Relaxed structures from a DFT study of Cu on Si's site at the C core of the basal 30° Shockley partial in SiC (P63mc)

They can include metastable forms and reference structures, such as a clean host or a free molecule. Learned potentials proposed many of the starting structures, and made any amorphous part.

The defect in the dipole's cell (C448CuSi447, charge -1), relaxed in r2SCAN:
896
Lattice="19.1785 -20.1684 -0.681 18.2296 20.1684 0.7312 0 0 12.3107" pbc="T T T"
Si 11.848 0.223 0.032
Si 20.818 -2.2 0.129
C 15.377 -0.342 0.068
C 17.268 -17.958 0.193
Si 20.833 -17.331 0.197
C 20.899 -5.354 0.241
Si 19.106 -4.73 0.228
C 19.056 -2.836 0.155
C 24.434 -2.799 0.182
Si 15.488 -2.229 0.194
Si 26.209 -2.137 0.194
C 15.55 -15.436 0.286
C 20.883 -15.441 0.25
Si 19.111 -14.809 0.261
C 19.139 -12.914 0.292
C 24.498 -12.923 0.313
Si 15.584 -12.29 0.327
Si 20.923 -12.289 0.292
C 15.593 -10.407 0.328
C 20.931 -10.398 0.303
Si 17.37 -9.775 0.303
Si 22.713 -9.761 0.323
C 17.366 -7.885 0.286
C 22.707 -7.86 0.316
Si 15.586 -7.267 0.302
Si 20.919 -7.244 0.283
C 15.57 -5.389 0.276
Si 13.789 -4.776 0.329
Si 24.474 -4.695 0.276
C 13.756 -2.903 0.306
C 13.804 -12.905 0.366
C 10.256 -10.392 0.432
C 26.286 -10.401 0.381
Si 12.037 -9.776 0.38
Si 28.07 -9.768 0.446
C 12.034 -7.897 0.363
Si 10.254 -7.287 0.429
Si 26.285 -7.211 0.39
C 10.25 -5.421 0.44
C 26.282 -5.298 0.357
Si 10.251 -2.338 0.388
C 28.067 -7.854 0.474
Si 8.48 -4.785 0.512
Si 29.896 -4.699 0.542
C 31.674 -5.351 0.595
C 8.482 -2.913 0.561
C 29.941 -2.801 0.603
Si 8.65 0.245 0.642
C 3.222 -2.843 0.674
Si 5.002 -2.217 0.662
Si 31.755 -2.193 0.69
C 5.067 -0.323 0.764
C 31.88 -0.298 0.838
Si 3.323 0.315 0.786
Si 35.422 0.32 0.84
Si 30.143 0.344 0.91
C 3.42 2.205 0.876
Si 7.047 2.791 0.939
C 8.838 2.118 0.99
C 30.201 2.242 1.025
Si 33.738 2.844 0.962
C 7.085 4.69 0.994
Si 5.301 5.34 0.964
Si 7.11 7.861 1.037
Si 28.479 2.971 1.142
Si 10.693 5.291 1.111
Si 32.016 5.374 1.071
C 10.687 7.21 1.117
C 12.489 4.672 1.238
C 28.489 4.827 1.163
Si 26.708 5.421 1.24
C 26.707 7.298 1.233
Si 12.47 7.846 1.194
Si 28.486 7.905 1.175
C 12.463 9.751 1.209
Si 24.927 10.402 1.232
C 24.931 12.283 1.231
Si 12.473 12.921 1.245
C 24.998 2.253 1.313
Si 12.511 2.765 1.321
C 17.861 4.722 1.346
C 23.181 4.753 1.318
Si 16.068 5.338 1.309
Si 21.401 5.372 1.337
C 16.049 7.239 1.271
C 21.383 7.265 1.306
Si 17.824 7.871 1.296
Si 23.152 7.898 1.283
C 17.817 9.763 1.289
C 23.15 9.777 1.268
Si 14.247 10.386 1.256
Si 19.596 10.398 1.292
C 14.253 12.289 1.28
C 19.604 12.292 1.302
Si 17.828 12.914 1.309
Si 23.161 12.911 1.276
C 17.854 14.804 1.342
C 23.177 14.794 1.309
Si 16.083 15.437 1.34
Si 21.414 15.433 1.343
Si 25.073 0.353 1.433
C 14.333 2.179 1.404
C 19.702 2.214 1.418
Si 17.908 2.831 1.411
Si 23.221 2.865 1.367
C 16.134 17.333 1.402
Si 17.925 17.964 1.421
C 23.344 -0.297 1.521
Si 19.802 0.319 1.524
C 18.003 19.859 1.499
C 18.056 -0.325 1.56
Si 14.442 0.285 1.586
C 19.928 -17.959 1.722
Si 18.165 -17.329 1.741
C 16.4 -2.852 1.732
C 21.733 -2.823 1.691
Si 18.151 -2.212 1.681
Si 23.502 -2.181 1.685
C 12.664 -0.364 1.698
C 18.213 -15.44 1.794
Si 16.445 -14.806 1.825
Si 21.79 -14.814 1.798
C 21.816 -12.915 1.828
Si 18.25 -12.291 1.836
Si 23.605 -12.292 1.85
C 18.26 -10.404 1.841
Si 20.038 -9.768 1.838
C 20.032 -7.873 1.824
Si 18.249 -7.254 1.817
C 18.229 -5.368 1.78
C 23.584 -5.334 1.817
Si 16.444 -4.743 1.795
Si 21.783 -4.718 1.773
C 27.208 -2.72 1.814
Si 12.835 -2.244 1.821
C 16.469 -12.915 1.857
Si 12.923 -12.276 1.917
C 12.927 -10.401 1.911
C 23.609 -10.394 1.867
Si 14.703 -9.774 1.87
Si 25.393 -9.759 1.911
C 14.697 -7.887 1.851
C 25.388 -7.846 1.918
Si 12.914 -7.273 1.892
Si 23.598 -7.229 1.859
C 12.897 -5.395 1.882
Si 27.192 -4.654 1.902
Si 9.364 -9.774 1.981
C 9.363 -7.901 1.973
Si 7.591 -7.275 2.033
Si 28.966 -7.224 2.031
C 28.977 -5.317 2.049
Si 11.119 -4.767 1.964
C 11.075 -2.853 1.986
C 7.599 -5.402 2.061
Si 5.841 -4.748 2.117
Si 7.665 -2.258 2.14
Si 29.053 -2.16 2.143
Si 32.583 -4.724 2.159
C 5.875 -2.855 2.178
C 32.634 -2.826 2.228
Si 2.351 -2.207 2.224
C 7.808 -0.366 2.23
Si 34.433 -2.202 2.268
C 2.418 -0.312 2.302
Si 0.667 0.319 2.321
Si 6.019 0.29 2.295
Si 27.635 0.55 2.346
C 34.521 -0.307 2.368
Si 32.763 0.329 2.403
C 6.119 2.179 2.447
Si 4.341 2.822 2.432
C 29.274 -0.293 2.455
C 32.844 2.218 2.497
C 4.39 4.716 2.487
Si 9.778 2.725 2.613
Si 31.092 2.861 2.567
C 9.787 4.647 2.618
C 31.124 4.749 2.615
Si 7.999 5.31 2.556
C 8.005 7.224 2.581
Si 9.792 7.848 2.646
C 27.619 2.369 2.704
Si 29.369 5.418 2.695
C 13.372 7.227 2.747
C 29.375 7.295 2.706
C 9.786 9.756 2.674
Si 11.569 10.39 2.739
Si 25.85 2.918 2.823
C 25.826 4.791 2.797
Si 13.389 5.321 2.779
Si 24.052 5.397 2.842
C 18.719 7.253 2.842
C 24.042 7.282 2.82
Si 15.151 7.86 2.799
Si 20.491 7.883 2.842
Si 25.816 7.904 2.778
C 15.143 9.756 2.8
C 20.486 9.77 2.829
C 25.814 9.778 2.763
Si 16.924 10.391 2.826
Si 22.262 10.404 2.812
C 11.57 12.3 2.768
C 16.933 12.29 2.842
C 22.269 12.292 2.817
Si 15.153 12.913 2.829
Si 20.497 12.915 2.843
C 11.602 2.131 2.874
C 22.356 2.23 2.924
Si 15.232 2.816 2.93
Si 20.573 2.846 2.943
C 15.187 4.709 2.851
C 20.525 4.736 2.886
Si 18.74 5.357 2.879
C 15.18 14.807 2.862
C 20.519 14.802 2.876
Si 18.752 15.436 2.891
C 26.055 -0.246 2.987
Si 22.446 0.335 3.039
C 17.036 2.203 2.962
C 18.797 17.33 2.95
C 15.409 -0.339 3.117
C 20.703 -0.312 3.082
Si 17.15 0.307 3.076
C 19.056 -2.836 3.234
Si 20.816 -2.199 3.208
C 17.268 -17.957 3.27
Si 20.834 -17.332 3.273
C 20.884 -15.441 3.327
Si 19.112 -14.809 3.338
C 15.567 -5.381 3.35
C 20.899 -5.354 3.32
Si 19.106 -4.729 3.307
C 13.75 -2.874 3.346
C 24.45 -2.786 3.258
Si 15.495 -2.225 3.258
Si 26.237 -2.117 3.278
Si 11.797 0.249 3.291
C 15.551 -15.435 3.364
C 13.805 -12.905 3.444
C 19.139 -12.914 3.369
C 24.497 -12.921 3.39
Si 15.584 -12.289 3.403
Si 20.924 -12.289 3.369
C 15.593 -10.407 3.403
C 20.931 -10.398 3.38
Si 17.369 -9.773 3.381
Si 22.713 -9.762 3.4
C 12.034 -7.898 3.443
C 17.364 -7.882 3.362
C 22.706 -7.861 3.394
Si 15.584 -7.263 3.379
Si 20.919 -7.244 3.361
C 26.284 -5.298 3.432
Si 13.786 -4.761 3.394
Si 24.48 -4.689 3.353
C 10.256 -10.391 3.511
C 26.286 -10.4 3.459
Si 12.036 -9.776 3.458
Si 28.07 -9.767 3.524
Si 10.254 -7.287 3.498
Si 26.286 -7.21 3.466
C 10.25 -5.42 3.511
C 28.067 -7.854 3.551
Si 8.481 -4.788 3.6
Si 29.895 -4.7 3.624
Si 10.236 -2.316 3.623
C 31.674 -5.351 3.674
C 8.478 -2.916 3.667
C 3.222 -2.843 3.747
C 29.937 -2.803 3.693
Si 5.003 -2.218 3.734
Si 31.75 -2.188 3.775
C 5.079 -0.324 3.809
Si 3.329 0.314 3.844
C 31.86 -0.294 3.934
Si 8.596 0.263 3.863
Si 35.424 0.32 3.918
Si 30.102 0.352 4.005
C 3.423 2.204 3.95
Si 7.035 2.804 4.023
Si 33.739 2.845 4.04
Si 5.298 5.345 4.042
C 8.808 2.142 4.082
C 30.204 2.24 4.11
C 7.078 4.699 4.073
Si 32.017 5.374 4.148
Si 7.11 7.862 4.115
C 10.222 -0.504 4.173
Si 28.473 2.928 4.228
C 28.485 4.803 4.245
Si 10.697 5.297 4.187
C 10.688 7.215 4.193
C 12.5 4.69 4.31
Si 26.71 5.416 4.318
C 26.708 7.295 4.311
Si 12.472 7.851 4.272
Si 28.486 7.907 4.254
C 12.464 9.754 4.286
C 23.149 9.777 4.345
Si 14.248 10.387 4.334
Si 24.927 10.402 4.31
C 24.93 12.283 4.31
Si 12.473 12.921 4.323
C 24.997 2.262 4.387
Si 12.534 2.794 4.401
Si 23.222 2.866 4.442
C 17.862 4.724 4.425
C 23.18 4.754 4.396
Si 16.071 5.345 4.391
Si 21.401 5.372 4.414
C 16.05 7.244 4.35
C 21.382 7.265 4.383
Si 17.825 7.873 4.375
Si 23.152 7.897 4.361
C 17.818 9.764 4.367
Si 19.596 10.398 4.37
C 14.254 12.29 4.357
C 19.605 12.292 4.381
Si 17.829 12.914 4.387
Si 23.161 12.911 4.353
C 17.855 14.804 4.42
C 23.177 14.794 4.385
Si 16.083 15.437 4.417
Si 21.414 15.433 4.42
Si 25.112 0.37 4.494
C 14.358 2.191 4.476
C 19.705 2.215 4.498
Si 17.912 2.833 4.493
C 16.135 17.333 4.48
Si 17.925 17.963 4.499
C 18.056 -0.321 4.639
C 23.364 -0.288 4.582
Si 14.544 0.294 4.649
Si 19.802 0.319 4.603
C 18.003 19.859 4.58
C 12.854 -0.365 4.738
C 19.932 -17.96 4.8
Si 18.167 -17.33 4.818
Si 21.785 -4.715 4.85
C 16.392 -2.846 4.808
C 21.737 -2.82 4.766
Si 18.147 -2.209 4.759
Si 23.506 -2.173 4.758
C 18.213 -15.441 4.872
Si 16.445 -14.806 4.903
Si 21.787 -14.81 4.876
C 16.469 -12.914 4.934
C 21.814 -12.912 4.906
Si 18.25 -12.29 4.913
Si 23.604 -12.292 4.928
C 18.259 -10.403 4.919
C 23.609 -10.394 4.945
Si 14.707 -9.777 4.948
Si 20.038 -9.768 4.916
C 14.707 -7.896 4.928
C 20.031 -7.872 4.902
Si 18.247 -7.253 4.895
Si 23.598 -7.229 4.935
C 18.226 -5.366 4.858
C 23.584 -5.333 4.891
Si 16.439 -4.738 4.873
C 27.199 -2.73 4.895
Si 12.883 -2.255 4.895
Si 12.923 -12.275 4.994
C 12.929 -10.399 4.989
Si 25.393 -9.757 4.988
C 25.388 -7.844 4.994
Si 12.931 -7.284 4.968
C 12.931 -5.42 4.955
Si 11.159 -4.831 5.035
Si 27.19 -4.657 4.98
C 11.175 -3.004 5.046
Si 9.366 -9.768 5.06
C 9.366 -7.889 5.053
Si 7.591 -7.273 5.112
Si 28.966 -7.225 5.109
C 7.594 -5.402 5.141
C 28.974 -5.321 5.128
Si 5.834 -4.751 5.195
Si 32.584 -4.725 5.236
Si 7.612 -2.244 5.221
Si 29.023 -2.148 5.222
C 5.85 -2.866 5.257
C 32.638 -2.829 5.304
Si 2.359 -2.207 5.303
Si 34.435 -2.202 5.345
C 7.621 -0.352 5.322
C 2.439 -0.312 5.38
C 34.527 -0.307 5.443
Si 0.677 0.318 5.399
Si 5.935 0.307 5.383
C 29.162 -0.263 5.516
Si 32.774 0.33 5.472
C 6.095 2.194 5.525
Si 4.331 2.834 5.511
C 32.847 2.22 5.574
Si 31.095 2.863 5.641
C 4.383 4.724 5.565
Si 8 5.313 5.633
Si 9.8 2.742 5.678
C 9.792 4.659 5.693
C 31.125 4.751 5.692
C 8.005 7.227 5.659
Si 9.791 7.851 5.724
C 27.59 2.373 5.778
Si 29.37 5.421 5.764
C 13.373 7.234 5.825
C 29.376 7.296 5.78
C 9.786 9.759 5.752
C 25.816 9.78 5.841
Si 11.569 10.391 5.817
C 11.57 12.3 5.846
C 10.261 -0.501 5.915
C 11.636 2.16 5.918
Si 25.836 2.929 5.898
C 15.188 4.716 5.931
C 25.82 4.798 5.876
Si 13.389 5.329 5.862
Si 24.049 5.401 5.92
C 18.72 7.254 5.921
C 24.041 7.285 5.898
Si 15.151 7.863 5.879
Si 20.491 7.884 5.92
Si 25.816 7.906 5.856
C 15.144 9.758 5.879
C 20.486 9.771 5.907
Si 16.925 10.392 5.904
Si 22.263 10.404 5.89
C 16.933 12.29 5.92
C 22.27 12.294 5.895
Si 15.154 12.913 5.907
Si 20.498 12.916 5.921
C 15.18 14.806 5.94
C 25.948 -0.284 6.044
C 17.039 2.208 6.043
C 22.36 2.23 6.003
Si 15.231 2.824 6.015
Si 20.576 2.846 6.023
C 20.526 4.736 5.964
Si 18.741 5.358 5.958
C 20.521 14.804 5.955
Si 18.753 15.437 5.97
C 18.801 17.332 6.029
Si 22.457 0.336 6.109
Si 27.59 0.554 6.14
C 15.432 -0.327 6.212
C 20.71 -0.311 6.159
Si 11.9 0.277 6.214
Si 17.161 0.312 6.167
C 17.268 -17.958 6.348
C 19.057 -2.834 6.31
C 24.433 -2.799 6.338
Si 15.498 -2.214 6.345
Si 20.819 -2.199 6.285
Si 26.209 -2.136 6.35
Si 20.835 -17.332 6.353
C 15.55 -15.436 6.442
C 20.884 -15.441 6.405
Si 19.112 -14.809 6.416
C 19.139 -12.914 6.447
Si 20.924 -12.289 6.447
C 17.363 -7.881 6.441
Si 20.919 -7.243 6.438
C 15.566 -5.378 6.43
C 20.899 -5.353 6.396
Si 19.107 -4.728 6.384
Si 24.474 -4.695 6.431
C 13.753 -2.861 6.441
C 13.805 -12.905 6.522
C 24.497 -12.922 6.468
Si 15.584 -12.289 6.482
C 15.592 -10.405 6.483
C 20.932 -10.398 6.458
C 26.285 -10.398 6.535
Si 12.036 -9.773 6.536
Si 17.369 -9.772 6.459
Si 22.713 -9.761 6.477
C 12.034 -7.893 6.519
C 22.707 -7.86 6.471
Si 15.583 -7.26 6.457
Si 26.285 -7.21 6.545
C 26.282 -5.298 6.512
Si 13.786 -4.747 6.476
Si 10.266 -2.297 6.52
C 10.257 -10.391 6.588
Si 28.07 -9.767 6.602
C 28.067 -7.853 6.629
Si 10.256 -7.277 6.585
C 10.256 -5.404 6.596
Si 8.488 -4.773 6.667
Si 29.896 -4.699 6.697
C 8.499 -2.896 6.713
C 31.674 -5.351 6.751
C 3.226 -2.842 6.831
C 29.941 -2.801 6.758
Si 5.009 -2.216 6.821
Si 31.755 -2.193 6.845
Si 8.687 0.262 6.769
C 5.082 -0.323 6.921
Si 3.332 0.314 6.942
C 31.88 -0.298 6.993
Si 35.422 0.32 6.995
C 3.423 2.205 7.031
Si 30.142 0.344 7.066
C 8.832 2.133 7.132
Si 7.048 2.795 7.089
Si 33.739 2.844 7.118
C 7.081 4.695 7.147
Si 5.299 5.342 7.118
C 30.201 2.242 7.181
Si 32.016 5.374 7.226
Si 7.108 7.866 7.192
Si 28.479 2.971 7.297
C 28.489 4.827 7.319
Si 10.691 5.302 7.27
C 10.686 7.22 7.271
Si 28.487 7.906 7.331
C 12.494 4.699 7.385
Si 26.708 5.421 7.395
C 16.05 7.244 7.43
C 26.707 7.298 7.388
Si 12.47 7.85 7.352
Si 23.152 7.898 7.439
C 12.464 9.754 7.365
C 17.818 9.764 7.445
C 23.15 9.778 7.424
Si 14.248 10.387 7.412
Si 19.596 10.398 7.448
Si 24.927 10.403 7.388
C 14.254 12.29 7.435
C 24.931 12.284 7.389
Si 12.473 12.921 7.401
Si 23.161 12.913 7.433
C 24.998 2.253 7.469
Si 12.5 2.792 7.48
Si 23.221 2.865 7.523
C 17.862 4.725 7.505
C 23.181 4.753 7.474
Si 16.07 5.344 7.472
Si 21.401 5.372 7.493
C 21.383 7.265 7.461
Si 17.824 7.873 7.454
C 19.604 12.293 7.458
Si 17.829 12.914 7.465
C 17.854 14.805 7.498
C 23.179 14.796 7.468
Si 16.083 15.437 7.495
Si 21.415 15.434 7.5
Si 25.073 0.353 7.59
C 14.341 2.2 7.552
C 19.705 2.216 7.576
Si 17.912 2.834 7.573
C 16.134 17.333 7.557
Si 17.925 17.964 7.577
C 18.064 -0.322 7.722
C 23.343 -0.297 7.678
Si 14.483 0.304 7.717
Si 19.807 0.32 7.684
C 18.002 19.859 7.655
C 21.732 -2.822 7.847
Si 18.152 -2.21 7.838
Si 23.501 -2.181 7.841
C 12.776 -0.325 7.774
C 19.929 -17.959 7.877
Si 18.166 -17.329 7.896
C 18.213 -15.44 7.95
C 18.229 -5.367 7.935
Si 16.444 -4.74 7.949
Si 21.783 -4.717 7.929
C 16.401 -2.85 7.885
Si 16.445 -14.806 7.98
Si 21.79 -14.814 7.953
C 16.47 -12.914 8.011
C 21.816 -12.914 7.984
Si 18.251 -12.29 7.991
Si 23.604 -12.291 8.005
C 18.26 -10.403 7.996
C 23.608 -10.393 8.022
Si 14.702 -9.771 8.025
Si 20.038 -9.767 7.993
C 14.695 -7.882 8.005
C 20.032 -7.872 7.979
Si 12.913 -7.262 8.044
Si 18.249 -7.253 7.972
Si 23.598 -7.229 8.015
C 12.897 -5.379 8.029
C 23.583 -5.333 7.973
C 27.208 -2.72 7.969
Si 12.849 -2.177 7.987
Si 12.923 -12.275 8.072
C 12.928 -10.399 8.066
Si 9.365 -9.771 8.136
Si 25.393 -9.757 8.066
C 9.364 -7.896 8.126
C 25.388 -7.845 8.073
Si 11.124 -4.732 8.119
Si 27.192 -4.654 8.057
C 11.085 -2.796 8.138
Si 7.594 -7.267 8.188
Si 28.966 -7.224 8.186
C 7.606 -5.391 8.217
C 28.977 -5.317 8.205
Si 5.848 -4.741 8.273
Si 32.583 -4.724 8.314
C 5.89 -2.848 8.335
Si 7.688 -2.243 8.298
Si 29.052 -2.16 8.298
C 32.633 -2.826 8.383
Si 2.353 -2.207 8.379
Si 34.433 -2.202 8.423
C 7.855 -0.353 8.384
C 2.421 -0.312 8.456
C 34.521 -0.307 8.523
Si 0.669 0.319 8.476
Si 6.044 0.294 8.451
Si 27.635 0.55 8.501
C 29.274 -0.293 8.61
Si 32.763 0.328 8.558
C 6.123 2.183 8.601
Si 4.344 2.822 8.587
C 4.39 4.717 8.642
C 32.844 2.218 8.652
Si 31.091 2.861 8.722
Si 7.991 5.324 8.71
C 7.998 7.235 8.736
Si 9.772 2.745 8.75
C 9.764 4.673 8.769
C 31.124 4.749 8.771
Si 9.789 7.85 8.803
C 9.785 9.758 8.83
C 27.619 2.369 8.86
Si 13.383 5.318 8.938
Si 29.369 5.419 8.85
C 13.371 7.228 8.906
C 29.376 7.295 8.861
Si 25.817 7.905 8.934
C 25.816 9.779 8.918
Si 11.569 10.391 8.896
C 11.57 12.301 8.924
C 11.533 2.201 8.951
Si 25.85 2.918 8.978
C 15.184 4.708 9.01
C 20.525 4.736 9.043
C 25.826 4.791 8.952
Si 18.74 5.358 9.037
Si 24.052 5.398 8.998
C 18.719 7.254 8.999
C 24.042 7.283 8.975
Si 15.149 7.86 8.958
Si 20.491 7.884 8.998
C 15.143 9.757 8.957
C 20.486 9.771 8.985
Si 16.924 10.391 8.981
Si 22.262 10.404 8.967
C 16.932 12.29 8.998
C 22.269 12.293 8.973
Si 15.153 12.913 8.985
Si 20.497 12.916 8.998
C 15.179 14.807 9.018
C 20.519 14.803 9.032
Si 18.752 15.436 9.047
C 26.055 -0.247 9.143
C 17.032 2.203 9.119
C 22.355 2.23 9.081
Si 15.221 2.811 9.086
Si 20.573 2.846 9.102
C 18.798 17.33 9.105
C 20.701 -0.312 9.243
Si 17.145 0.306 9.237
Si 22.445 0.335 9.198
C 15.409 -0.344 9.27
C 17.268 -17.957 9.425
Si 20.835 -17.332 9.428
C 19.054 -2.836 9.392
C 24.45 -2.786 9.414
Si 15.493 -2.228 9.412
Si 20.815 -2.199 9.365
Si 26.237 -2.117 9.433
Cu 11.743 0.193 9.421
C 15.551 -15.435 9.519
C 20.885 -15.441 9.482
Si 19.112 -14.809 9.493
C 19.139 -12.914 9.524
C 24.494 -12.918 9.546
Si 20.924 -12.289 9.524
C 20.931 -10.398 9.535
Si 17.369 -9.773 9.535
C 17.364 -7.883 9.517
C 22.706 -7.861 9.549
Si 15.585 -7.263 9.534
Si 20.919 -7.244 9.517
C 15.569 -5.383 9.504
C 20.898 -5.354 9.475
Si 13.788 -4.76 9.543
Si 19.106 -4.729 9.463
Si 24.48 -4.689 9.509
C 13.753 -2.882 9.497
C 13.805 -12.905 9.599
Si 15.584 -12.289 9.558
C 15.593 -10.406 9.557
C 26.285 -10.398 9.615
Si 12.037 -9.773 9.611
Si 22.713 -9.762 9.555
C 12.035 -7.894 9.594
Si 10.256 -7.281 9.649
Si 26.286 -7.21 9.622
C 26.284 -5.298 9.588
C 10.256 -10.389 9.665
Si 28.07 -9.767 9.68
C 28.067 -7.854 9.707
C 10.254 -5.412 9.659
C 31.673 -5.351 9.829
Si 8.491 -4.772 9.756
Si 29.895 -4.7 9.78
C 8.499 -2.893 9.828
C 29.937 -2.803 9.848
Si 10.271 -2.261 9.809
C 3.225 -2.841 9.901
Si 5.008 -2.215 9.888
Si 31.749 -2.188 9.93
C 5.085 -0.321 9.959
Si 3.332 0.315 9.996
Si 8.612 0.298 10.046
C 31.86 -0.294 10.089
Si 35.424 0.321 10.073
C 3.425 2.205 10.106
Si 30.102 0.352 10.161
C 8.801 2.167 10.235
Si 7.032 2.814 10.179
Si 33.739 2.845 10.195
C 7.072 4.707 10.228
Si 5.295 5.348 10.198
C 30.204 2.24 10.265
Si 10.691 5.289 10.336
Si 32.017 5.374 10.303
C 10.686 7.212 10.349
Si 7.107 7.865 10.271
Si 28.473 2.928 10.384
C 28.485 4.803 10.4
Si 12.469 7.846 10.429
Si 28.486 7.908 10.408
C 12.463 9.752 10.443
C 10.183 -0.487 10.534
C 24.998 2.262 10.543
Si 12.483 2.729 10.508
C 12.488 4.663 10.459
Si 16.067 5.339 10.547
Si 26.711 5.416 10.473
C 16.049 7.24 10.508
C 21.383 7.265 10.539
C 26.708 7.295 10.466
Si 17.823 7.872 10.531
Si 23.152 7.898 10.516
C 17.817 9.763 10.522
C 23.15 9.778 10.501
Si 14.247 10.386 10.49
Si 19.595 10.398 10.525
Si 24.927 10.403 10.464
C 14.253 12.289 10.513
C 19.604 12.292 10.536
C 24.931 12.285 10.463
Si 12.473 12.921 10.478
Si 17.828 12.913 10.542
Si 23.162 12.913 10.507
C 23.179 14.797 10.538
C 14.325 2.16 10.619
Si 17.906 2.83 10.649
Si 23.222 2.866 10.598
C 17.86 4.722 10.582
C 23.181 4.754 10.551
Si 21.401 5.373 10.57
C 17.854 14.804 10.575
Si 16.083 15.437 10.573
Si 21.415 15.434 10.574
C 16.135 17.333 10.635
C 23.364 -0.288 10.738
Si 25.113 0.37 10.65
C 19.7 2.214 10.655
Si 17.925 17.964 10.654
C 18.003 19.859 10.733
C 18.042 -0.324 10.803
Si 14.479 0.26 10.772
Si 19.793 0.318 10.763
C 21.737 -2.82 10.922
Si 18.143 -2.212 10.917
Si 23.506 -2.173 10.914
C 19.931 -17.96 10.955
Si 18.166 -17.33 10.973
C 18.213 -15.44 11.027
Si 21.786 -14.809 11.032
C 18.226 -5.368 11.014
C 23.584 -5.334 11.047
Si 16.438 -4.742 11.028
Si 21.785 -4.716 11.005
C 16.388 -2.85 10.967
C 12.834 -0.497 10.962
Si 16.445 -14.806 11.058
C 16.469 -12.914 11.089
C 21.814 -12.912 11.062
Si 12.923 -12.275 11.148
Si 18.25 -12.291 11.068
Si 23.603 -12.291 11.084
C 12.928 -10.399 11.143
C 18.259 -10.404 11.073
C 23.608 -10.394 11.101
Si 14.708 -9.779 11.102
Si 20.038 -9.768 11.071
Si 25.393 -9.757 11.145
C 14.708 -7.899 11.083
C 20.031 -7.873 11.057
Si 12.932 -7.288 11.122
Si 18.247 -7.254 11.05
Si 23.598 -7.229 11.091
C 12.932 -5.426 11.109
Si 27.19 -4.657 11.135
C 27.199 -2.73 11.05
Si 12.887 -2.314 11.068
Si 9.366 -9.768 11.213
C 9.367 -7.89 11.203
C 25.388 -7.845 11.151
Si 11.155 -4.842 11.191
C 11.17 -3.023 11.218
Si 7.592 -7.272 11.264
Si 28.966 -7.226 11.264
C 7.595 -5.4 11.291
C 28.974 -5.321 11.283
Si 5.835 -4.749 11.349
Si 32.585 -4.725 11.391
C 5.85 -2.864 11.412
Si 7.613 -2.237 11.376
Si 29.023 -2.148 11.377
C 32.638 -2.829 11.459
Si 2.358 -2.207 11.456
Si 34.435 -2.202 11.5
C 2.438 -0.311 11.531
C 7.605 -0.343 11.487
Si 5.924 0.312 11.54
C 34.528 -0.307 11.598
Si 0.676 0.318 11.552
Si 32.774 0.33 11.627
C 29.163 -0.263 11.671
C 6.094 2.198 11.682
C 32.848 2.22 11.729
Si 4.33 2.836 11.668
C 4.382 4.725 11.721
Si 9.795 2.732 11.832
Si 31.096 2.863 11.796
C 31.125 4.751 11.847
Si 8 5.311 11.787
C 8.005 7.225 11.814
C 27.591 2.373 11.933
C 9.791 4.651 11.851
Si 29.37 5.421 11.919
C 29.376 7.296 11.935
Si 9.791 7.847 11.879
C 9.786 9.756 11.908
C 25.821 4.798 12.032
Si 13.379 5.303 12.008
C 13.369 7.218 11.981
Si 15.147 7.856 12.033
Si 25.817 7.906 12.01
C 15.141 9.754 12.034
C 25.816 9.78 11.995
Si 11.569 10.39 11.973
Si 22.262 10.404 12.044
C 11.569 12.3 12.002
C 22.27 12.294 12.049
C 11.622 2.122 12.082
Si 25.836 2.929 12.053
C 15.179 4.698 12.084
C 20.526 4.735 12.119
Si 18.741 5.357 12.112
Si 24.049 5.401 12.075
C 18.72 7.253 12.076
C 24.041 7.285 12.053
Si 20.492 7.883 12.075
C 20.486 9.77 12.062
Si 16.923 10.39 12.059
C 16.932 12.289 12.075
Si 15.153 12.912 12.062
Si 20.498 12.916 12.075
C 15.18 14.806 12.095
C 20.521 14.804 12.108
Si 18.753 15.436 12.124
C 10.205 -0.542 12.159
C 25.949 -0.284 12.199
C 17.022 2.199 12.197
C 22.359 2.23 12.158
Si 15.21 2.8 12.156
Si 20.574 2.845 12.177
C 18.8 17.331 12.183
C 20.709 -0.312 12.314
Si 17.128 0.304 12.324
Si 22.456 0.335 12.264
Si 27.59 0.554 12.296
